Relaxed structures: Mn6Ga5

One point defect at a time was put into Mn6Ga5: Ga vacancy (next to 2 Ga and 6 Mn); H interstitial. The perfect cell has 44 atoms. Its lattice was held, and the atoms relaxed.

Mn6Ga5 (P63/mmc), spin-polarized, relaxed in r2SCAN:
{"group": "P6_3/mmc", "cell": {"a": 8.388, "c": 5.357}, "sites": [["Ga", "2a", 0, 0, 0], ["Ga", "2c", "1/3", "2/3", 0.25], ["Ga", "6h", 0.2003, 0.4007, 0.75], ["Mn", "6g", 0, 0.5, 0], ["Mn", "6h", 0.1545, 0.309, 0.25]]}

A neutral Ga vacancy (next to 2 Ga and 6 Mn) in Mn6Ga5 (P63/mmc), 44-atom cell, spin-polarized, relaxed in r2SCAN:
{"group": "P-3m1", "cell": {"a": 8.388, "c": 10.714}, "sites": [["Ga", "1b", 0, 0, 0.5], ["Ga", "2c", 0, 0, 0.2406], ["Ga", "2d", "1/3", "2/3", 0.1246], ["Ga", "2d", "1/3", "2/3", 0.6247], ["Ga", "6i", 0.1989, 0.3979, 0.8737], ["Ga", "6i", 0.1994, 0.3987, 0.374], ["Mn", "3e", 0, 0.5, 0], ["Mn", "3f", 0, 0.5, 0.5], ["Mn", "6i", 0.0004, 0.5002, 0.2502], ["Mn", "6i", 0.1524, 0.3048, 0.1194], ["Mn", "6i", 0.1539, 0.3078, 0.625]]}

A neutral Ga vacancy (next to 2 Ga and 6 Mn) in Mn6Ga5 (P63/mmc), 44-atom cell, spin-polarized, relaxed in PBEsol:
{"group": "P-3m1", "cell": {"a": 8.067, "c": 9.964}, "sites": [["Ga", "1b", 0, 0, 0.5], ["Ga", "2c", 0, 0, 0.2334], ["Ga", "2d", "1/3", "2/3", 0.1248], ["Ga", "2d", "1/3", "2/3", 0.626], ["Ga", "6i", 0.2008, 0.4017, 0.8749], ["Ga", "6i", 0.2037, 0.4075, 0.3745], ["Mn", "3e", 0, 0.5, 0], ["Mn", "3f", 0, 0.5, 0.5], ["Mn", "6i", 0.0001, 0.5001, 0.75], ["Mn", "6i", 0.156, 0.3121, 0.6251], ["Mn", "6i", 0.1571, 0.3143, 0.1234]]}

A neutral H interstitial in Mn6Ga5 (P63/mmc), 44-atom cell, spin-polarized, relaxed in r2SCAN:
{"group": "Amm2", "cell": {"a": 10.714, "b": 8.388, "c": 14.529}, "sites": [["Ga", "2a", 0, 0, 0.2073], ["Ga", "2a", 0, 0, 0.6679], ["Ga", "2b", 0.5, 0, 0.2029], ["Ga", "2b", 0.5, 0, 0.6705], ["Ga", "4c", 0.1248, 0, 0.0028], ["Ga", "4c", 0.2509, 0, 0.8032], ["Ga", "4c", 0.2537, 0, 0.3368], ["Ga", "4c", 0.375, 0, 0.0038], ["Ga", "4d", 0, 0.222, 0.4086], ["Ga", "4e", 0.5, 0.1973, 0.4027], ["Ga", "8f", 0.2476, 0.1973, 0.6041], ["H", "2a", 0, 0, 0.4214], ["Mn", "2a", 0, 0, 0.8448], ["Mn", "2b", 0.5, 0, 0.8498], ["Mn", "4c", 0.1234, 0, 0.4994], ["Mn", "4c", 0.2478, 0, 0.1577], ["Mn", "4c", 0.375, 0, 0.5045], ["Mn", "4d", 0, 0.2278, 0.0843], ["Mn", "4e", 0.5, 0.2324, 0.08], ["Mn", "8f", 0.1255, 0.2494, 0.2557], ["Mn", "8f", 0.2513, 0.232, 0.9272], ["Mn", "8f", 0.3752, 0.2498, 0.7528]]}

A neutral H interstitial in Mn6Ga5 (P63/mmc), 44-atom cell, spin-polarized, relaxed in PBEsol:
{"group": "Amm2", "cell": {"a": 9.964, "b": 8.067, "c": 13.972}, "sites": [["Ga", "2a", 0, 0, 0.1977], ["Ga", "2a", 0, 0, 0.6618], ["Ga", "2b", 0.5, 0, 0.2051], ["Ga", "2b", 0.5, 0, 0.6587], ["Ga", "4c", 0.1246, 0, 0.9957], ["Ga", "4c", 0.2479, 0, 0.3278], ["Ga", "4c", 0.2489, 0, 0.7902], ["Ga", "4c", 0.3743, 0, 0.9944], ["Ga", "4d", 0, 0.1924, 0.3922], ["Ga", "4e", 0.5, 0.2202, 0.3985], ["Ga", "8f", 0.2507, 0.1934, 0.5973], ["H", "2b", 0.5, 0, 0.4139], ["Mn", "2a", 0, 0, 0.8378], ["Mn", "2b", 0.5, 0, 0.8333], ["Mn", "4c", 0.1252, 0, 0.4953], ["Mn", "4c", 0.2519, 0, 0.1524], ["Mn", "4c", 0.3734, 0, 0.4923], ["Mn", "4d", 0, 0.2375, 0.0729], ["Mn", "4e", 0.5, 0.2305, 0.0784], ["Mn", "8f", 0.1245, 0.2499, 0.2445], ["Mn", "8f", 0.2468, 0.2359, 0.916], ["Mn", "8f", 0.3748, 0.2497, 0.7462]]}
